Relaxed structures from a DFT study of Pt(MeCp)Me3 adsorbed on bare Si0.5Ge0.5(100), with buckled dimers (p(2×2))

They can include metastable forms and reference structures, such as a clean host or a free molecule. Learned potentials proposed many of the starting structures, and made any amorphous part.

A slab (C9Ge28H32PtSi28), relaxed in r2SCAN+rVV10 with the first 32 atoms held:
98
Lattice="11.0667 0 0 0 11.0667 0 0 0 31" pbc="T T F"
H 3.598 0.842 5.015
H 9.121 0.841 5.006
H 4.704 1.916 5.021
H 10.257 1.954 5.036
H 0.807 3.582 5.037
H 6.372 3.599 5.017
H 1.93 4.685 5.029
H 7.483 4.721 5.046
H 9.133 6.326 5.044
H 3.584 6.371 5
H 4.724 7.489 5.036
H 10.237 7.505 5.044
H 0.831 9.102 5.049
H 6.342 9.119 5.042
H 1.928 10.234 5.017
H 7.467 10.225 5.018
Ge 2.767 0 5.959
Ge 8.3 0 5.959
Si 0 2.767 5.959
Ge 5.533 2.767 5.959
Ge 2.767 5.533 5.959
Si 8.3 5.533 5.959
Si 0 8.3 5.959
Si 5.533 8.3 5.959
Si 1.383 1.383 7.343
Ge 6.917 1.383 7.343
Si 4.15 4.15 7.343
Ge 9.683 4.15 7.343
Si 1.383 6.917 7.343
Si 6.917 6.917 7.343
Ge 4.15 9.683 7.343
Ge 9.683 9.683 7.343
Si 2.714 2.818 8.671
Si 0.039 5.525 8.701
Ge 5.547 5.518 8.723
Ge 2.765 8.263 8.74
Si 8.245 8.319 8.69
Si 5.543 11.059 8.718
Ge 0.003 0.037 8.763
Ge 8.354 2.714 8.788
Ge 4.097 1.394 9.986
Ge 9.652 6.918 9.986
Si 1.41 9.687 10.048
Si 1.346 4.135 10.123
Si 6.962 4.141 10.054
Ge 4.184 6.91 10.218
Ge 6.899 9.69 10.176
Si 9.728 1.377 10.251
Si 2.743 0.004 11.36
Ge 5.539 2.779 11.391
Si 8.282 5.54 11.364
Ge 11.017 8.365 11.378
Si 0.051 2.76 11.582
Ge 2.727 5.489 11.584
Si 5.547 8.308 11.637
Ge 8.344 11.042 11.673
Si 1.49 1.327 12.84
Si 4.071 9.754 12.841
Ge 9.592 4.155 12.885
Si 7.041 6.905 12.864
Ge 1.375 7.033 12.922
Ge 6.955 1.516 13.024
Ge 4.095 4.029 13.008
Si 9.711 9.55 12.994
Si 10.34 6.265 13.643
Si 4.82 0.735 13.658
Si 6.202 4.875 13.658
Si 0.486 10.62 14.038
Ge 2.241 8.939 14.22
Ge 3.11 2.269 14.473
Ge 7.873 3.299 14.54
Ge 8.691 7.834 14.46
H 3.471 6.495 15.074
H 8.699 10.613 15.468
C 0.436 0.024 15.928
H 0.351 1.123 15.903
H 4.906 8.387 15.939
H 2.141 5.859 16.068
C 3.026 6.504 16.07
H 2.623 0.194 16.505
C 8.973 10.762 16.515
Pt 2.386 8.386 16.639
H 4.422 9.966 16.63
H 8.744 0.743 16.746
C 4.357 8.883 16.738
C 1.692 10.739 16.679
H 3.748 6.107 16.783
C 10.414 10.505 16.766
H 8.336 10.126 17.129
H 4.724 8.562 17.711
C 10.962 9.878 17.839
C 1.341 10.079 17.849
H 2.817 6.565 18.605
C 2.384 7.564 18.602
H 10.409 9.376 18.622
H 1.941 10.033 18.746
H 1.35 7.505 18.954
H 2.945 8.193 19.297

A slab (C9Ge28H32PtSi28), relaxed in r2SCAN+rVV10 with the first 32 atoms held:
98
Lattice="11.0667 0 0 0 11.0667 0 0 0 31" pbc="T T F"
H 3.598 0.842 5.015
H 9.121 0.841 5.006
H 4.704 1.916 5.021
H 10.257 1.954 5.036
H 0.807 3.582 5.037
H 6.372 3.599 5.017
H 1.93 4.685 5.029
H 7.483 4.721 5.046
H 9.133 6.326 5.044
H 3.584 6.371 5
H 4.724 7.489 5.036
H 10.237 7.505 5.044
H 0.831 9.102 5.049
H 6.342 9.119 5.042
H 1.928 10.234 5.017
H 7.467 10.225 5.018
Ge 2.767 0 5.959
Ge 8.3 0 5.959
Si 0 2.767 5.959
Ge 5.533 2.767 5.959
Ge 2.767 5.533 5.959
Si 8.3 5.533 5.959
Si 0 8.3 5.959
Si 5.533 8.3 5.959
Si 1.383 1.383 7.343
Ge 6.917 1.383 7.343
Si 4.15 4.15 7.343
Ge 9.683 4.15 7.343
Si 1.383 6.917 7.343
Si 6.917 6.917 7.343
Ge 4.15 9.683 7.343
Ge 9.683 9.683 7.343
Si 2.707 2.829 8.672
Si 0.045 5.521 8.703
Ge 5.542 5.52 8.723
Ge 2.77 8.258 8.744
Si 8.247 8.316 8.685
Si 5.537 11.061 8.718
Ge 0.011 0.03 8.762
Ge 8.346 2.725 8.787
Ge 4.096 1.412 9.98
Ge 9.655 6.918 9.977
Si 1.354 4.144 10.147
Si 6.96 4.158 10.06
Si 1.418 9.684 10.057
Si 9.735 1.384 10.224
Ge 4.175 6.893 10.231
Ge 6.887 9.672 10.167
Ge 5.548 2.777 11.393
Si 8.31 5.531 11.36
Ge 0.028 8.288 11.382
Si 2.773 11.061 11.364
Si 0.031 2.761 11.579
Ge 2.724 5.499 11.643
Si 5.535 8.299 11.641
Ge 8.342 11.051 11.617
Si 1.503 1.359 12.847
Ge 9.601 4.187 12.861
Si 7.003 6.851 12.851
Si 9.702 9.553 12.913
Si 4.034 9.704 12.861
Ge 6.951 1.481 12.999
Ge 4.084 3.988 13.039
Ge 1.36 7.033 13.008
Si 0.694 10.378 13.59
Si 4.836 0.664 13.655
Si 6.217 4.791 13.661
Si 10.537 6.017 14.092
Ge 8.822 7.721 14.225
Ge 3.132 2.2 14.526
Ge 7.909 3.234 14.492
Ge 2.36 8.842 14.463
H 7.394 10.055 15.079
H 2.321 6.061 15.521
H 8.825 10.75 15.867
H 10.65 4.453 15.963
C 10.577 5.552 15.981
C 7.946 10.114 16.018
H 6.339 7.263 16.062
H 8.383 5.417 16.548
C 2.043 5.876 16.562
C 9.322 5.927 16.721
Pt 8.643 8.272 16.651
H 2.268 4.821 16.758
C 0.603 6.135 16.817
H 7.309 10.573 16.775
C 6.73 7.68 16.99
H 2.68 6.49 17.199
H 6.145 8.542 17.305
H 6.76 6.928 17.779
C 9.678 6.595 17.888
C 0.058 6.775 17.883
C 8.625 9.123 18.599
H 8.201 10.126 18.575
H 0.615 7.28 18.662
H 9.077 6.661 18.782
H 9.659 9.179 18.95
H 8.053 8.515 19.303

A slab (C9Ge28H32PtSi28), relaxed in r2SCAN+rVV10 with the first 32 atoms held:
98
Lattice="11.0667 0 0 0 11.0667 0 0 0 31" pbc="T T F"
H 3.598 0.842 5.015
H 9.121 0.841 5.006
H 4.704 1.916 5.021
H 10.257 1.954 5.036
H 0.807 3.582 5.037
H 6.372 3.599 5.017
H 1.93 4.685 5.029
H 7.483 4.721 5.046
H 9.133 6.326 5.044
H 3.584 6.371 5
H 4.724 7.489 5.036
H 10.237 7.505 5.044
H 0.831 9.102 5.049
H 6.342 9.119 5.042
H 1.928 10.234 5.017
H 7.467 10.225 5.018
Ge 2.767 0 5.959
Ge 8.3 0 5.959
Si 0 2.767 5.959
Ge 5.533 2.767 5.959
Ge 2.767 5.533 5.959
Si 8.3 5.533 5.959
Si 0 8.3 5.959
Si 5.533 8.3 5.959
Si 1.383 1.383 7.343
Ge 6.917 1.383 7.343
Si 4.15 4.15 7.343
Ge 9.683 4.15 7.343
Si 1.383 6.917 7.343
Si 6.917 6.917 7.343
Ge 4.15 9.683 7.343
Ge 9.683 9.683 7.343
Si 2.715 2.826 8.673
Si 0.046 5.526 8.703
Ge 5.545 5.516 8.726
Ge 2.772 8.253 8.743
Si 8.242 8.323 8.687
Si 5.538 11.055 8.714
Ge 0.005 0.033 8.761
Ge 8.346 2.72 8.786
Ge 4.093 1.39 9.979
Ge 9.629 6.897 9.974
Si 1.405 9.672 10.045
Si 6.937 4.122 10.062
Si 1.37 4.159 10.138
Si 9.735 1.387 10.234
Ge 4.187 6.903 10.235
Ge 6.886 9.683 10.175
Ge 5.498 2.769 11.399
Si 8.257 5.535 11.354
Ge 11.031 8.319 11.378
Si 2.752 11.045 11.353
Ge 8.327 0.005 11.638
Si 0.047 2.788 11.557
Ge 2.752 5.492 11.65
Si 5.546 8.303 11.654
Si 1.504 1.379 12.821
Si 4.06 9.751 12.847
Ge 9.618 4.205 12.856
Si 7.033 6.866 12.854
Ge 6.993 1.557 13.019
Ge 4.165 4.009 13.029
Ge 1.441 7.101 13
Si 9.637 9.543 12.965
Si 4.873 0.722 13.623
Si 10.383 6.312 13.636
Si 0.622 10.436 13.575
Si 6.164 4.972 13.984
Ge 8.67 7.841 14.44
Ge 2.334 8.954 14.448
Ge 3.149 2.212 14.489
Ge 7.963 3.3 14.539
H 4.113 7.133 15.224
H 1.596 4.805 15.717
C 4.384 6.262 15.805
C 5.745 5.703 15.896
H 6.619 6.366 15.946
H 1.655 6.497 16.235
C 3.484 5.414 16.463
C 2 5.49 16.47
C 5.612 4.582 16.838
C 4.264 4.375 17.107
H 6.437 3.973 17.178
H 1.595 5.185 17.436
H 5.777 8.843 17.537
H 3.993 8.898 17.608
H 3.848 3.563 17.685
Pt 4.875 6.481 18.046
C 4.894 8.529 18.099
H 7.254 6.545 19.07
H 2.578 7.043 19.091
H 4.954 8.916 19.115
C 6.272 6.511 19.548
C 3.48 6.619 19.531
H 3.297 5.609 19.895
H 6.187 5.598 20.139
H 6.162 7.377 20.199
H 3.832 7.25 20.345

A slab (C9Ge28H32PtSi28), relaxed in r2SCAN+rVV10 with the first 32 atoms held:
98
Lattice="11.0667 0 0 0 11.0667 0 0 0 31" pbc="T T F"
H 3.598 0.842 5.015
H 9.121 0.841 5.006
H 4.704 1.916 5.021
H 10.257 1.954 5.036
H 0.807 3.582 5.037
H 6.372 3.599 5.017
H 1.93 4.685 5.029
H 7.483 4.721 5.046
H 9.133 6.326 5.044
H 3.584 6.371 5
H 4.724 7.489 5.036
H 10.237 7.505 5.044
H 0.831 9.102 5.049
H 6.342 9.119 5.042
H 1.928 10.234 5.017
H 7.467 10.225 5.018
Ge 2.767 0 5.959
Ge 8.3 0 5.959
Si 0 2.767 5.959
Ge 5.533 2.767 5.959
Ge 2.767 5.533 5.959
Si 8.3 5.533 5.959
Si 0 8.3 5.959
Si 5.533 8.3 5.959
Si 1.383 1.383 7.343
Ge 6.917 1.383 7.343
Si 4.15 4.15 7.343
Ge 9.683 4.15 7.343
Si 1.383 6.917 7.343
Si 6.917 6.917 7.343
Ge 4.15 9.683 7.343
Ge 9.683 9.683 7.343
Si 2.713 2.821 8.672
Si 0.045 5.524 8.706
Ge 5.533 5.531 8.717
Ge 2.772 8.256 8.746
Si 8.244 8.321 8.687
Si 5.54 11.051 8.715
Ge 0.01 0.029 8.769
Ge 8.347 2.724 8.782
Ge 4.093 1.385 9.976
Si 6.939 4.146 10.033
Ge 9.639 6.909 9.978
Si 1.369 4.152 10.142
Si 1.417 9.673 10.063
Si 9.731 1.389 10.233
Ge 4.179 6.907 10.244
Ge 6.886 9.673 10.178
Ge 5.491 2.804 11.342
Si 8.231 5.568 11.335
Ge 11.042 8.317 11.4
Si 2.76 11.055 11.378
Si 0.049 2.77 11.568
Ge 8.343 11.056 11.632
Ge 2.749 5.478 11.652
Si 5.55 8.299 11.668
Ge 9.63 4.258 12.805
Si 1.503 1.368 12.863
Ge 6.884 1.499 12.922
Si 7.028 6.861 12.882
Si 4.04 9.713 12.876
Ge 4.197 4.012 13.002
Ge 1.437 7.066 13.026
Si 9.655 9.545 12.987
Si 4.782 0.702 13.65
Si 0.653 10.399 13.621
Si 10.359 6.353 13.684
Ge 7.786 3.4 14.214
Si 6.001 5.139 14.158
Ge 3.138 2.272 14.506
Ge 8.641 7.877 14.479
Ge 2.365 8.874 14.496
H 9.136 1.555 15.059
H 4.668 6.556 15.64
C 8.758 2.398 15.672
H 10.643 3.685 15.849
C 5.413 5.774 15.82
C 9.887 3.103 16.361
H 4.949 4.983 16.408
H 6.234 6.197 16.398
H 7.017 1.415 16.787
C 7.978 1.908 16.856
H 8.12 6.641 17.494
C 9.989 2.658 17.672
Pt 8.279 4.027 17.816
H 9.803 6.17 17.783
C 8.783 1.887 17.996
C 8.769 5.989 18.085
H 10.812 2.837 18.349
H 5.712 3.852 18.364
H 6.237 5.521 18.707
C 6.524 4.47 18.759
H 8.646 6.264 19.136
H 9.042 0.222 19.296
C 8.523 1.185 19.282
H 7.458 0.995 19.413
H 6.669 4.212 19.813
H 8.88 1.77 20.13

A slab (C9Ge28H32PtSi28), relaxed in r2SCAN+rVV10 with the first 32 atoms held:
98
Lattice="11.0667 0 0 0 11.0667 0 0 0 31" pbc="T T F"
H 3.598 0.842 5.015
H 9.121 0.841 5.006
H 4.704 1.916 5.021
H 10.257 1.954 5.036
H 0.807 3.582 5.037
H 6.372 3.599 5.017
H 1.93 4.685 5.029
H 7.483 4.721 5.046
H 9.133 6.326 5.044
H 3.584 6.371 5
H 4.724 7.489 5.036
H 10.237 7.505 5.044
H 0.831 9.102 5.049
H 6.342 9.119 5.042
H 1.928 10.234 5.017
H 7.467 10.225 5.018
Ge 2.767 0 5.959
Ge 8.3 0 5.959
Si 0 2.767 5.959
Ge 5.533 2.767 5.959
Ge 2.767 5.533 5.959
Si 8.3 5.533 5.959
Si 0 8.3 5.959
Si 5.533 8.3 5.959
Si 1.383 1.383 7.343
Ge 6.917 1.383 7.343
Si 4.15 4.15 7.343
Ge 9.683 4.15 7.343
Si 1.383 6.917 7.343
Si 6.917 6.917 7.343
Ge 4.15 9.683 7.343
Ge 9.683 9.683 7.343
Si 2.714 2.824 8.67
Si 0.053 5.509 8.701
Ge 5.545 5.526 8.714
Si 8.245 8.322 8.684
Si 5.541 11.064 8.719
Ge -0.001 0.024 8.762
Ge 8.348 2.732 8.793
Ge 2.755 8.259 8.751
Ge 4.095 1.405 9.98
Ge 9.654 6.904 9.958
Si 1.361 4.13 10.149
Si 6.932 4.15 10.064
Si 1.403 9.688 10.072
Si 9.75 1.396 10.229
Ge 4.176 6.888 10.216
Ge 6.899 9.684 10.171
Si 2.745 0.014 11.347
Si 8.293 5.549 11.345
Ge 5.545 2.772 11.4
Ge 11.029 8.274 11.401
Ge 8.335 0.031 11.624
Si 0.1 2.714 11.6
Ge 2.767 5.451 11.635
Si 5.481 8.348 11.613
Ge 9.613 4.136 12.833
Si 6.903 6.851 12.8
Si 4.006 9.786 12.799
Si 1.551 1.292 12.898
Si 9.821 9.709 12.894
Ge 6.886 1.499 12.96
Ge 1.53 7.091 13.002
Ge 4.065 3.917 13.086
Si 6.185 4.778 13.648
Si 10.562 6.136 13.638
Si 5.039 0.419 14.041
Ge 8.799 7.8 13.96
Si 0.587 10.572 14.096
Ge 7.893 3.258 14.474
Ge 2.416 8.882 14.46
Ge 3.2 2.11 14.607
H 5.756 9.376 14.957
H 7.917 0.144 15.229
C 5.842 10.324 15.498
H 10.314 0.906 15.679
C 11.041 0.097 15.792
C 7.218 10.738 15.918
Pt 8.494 8.842 16.114
H 10.892 7.735 16.224
H 10.568 10.34 16.348
H 0.804 0.468 16.401
H 9.69 6.473 16.614
H 7.151 6.664 16.593
C 9.948 7.526 16.737
C 5.057 10.382 16.719
H 4.043 10.011 16.792
H 6.178 8.138 16.944
C 7.155 7.658 17.04
C 7.115 0.132 17.246
H 9.159 0.586 17.741
H 8.067 1.958 17.733
C 5.806 10.931 17.729
H 10.066 7.739 17.805
C 8.146 0.896 17.996
H 7.451 7.595 18.089
H 5.467 0.075 18.734
H 8.004 0.808 19.074
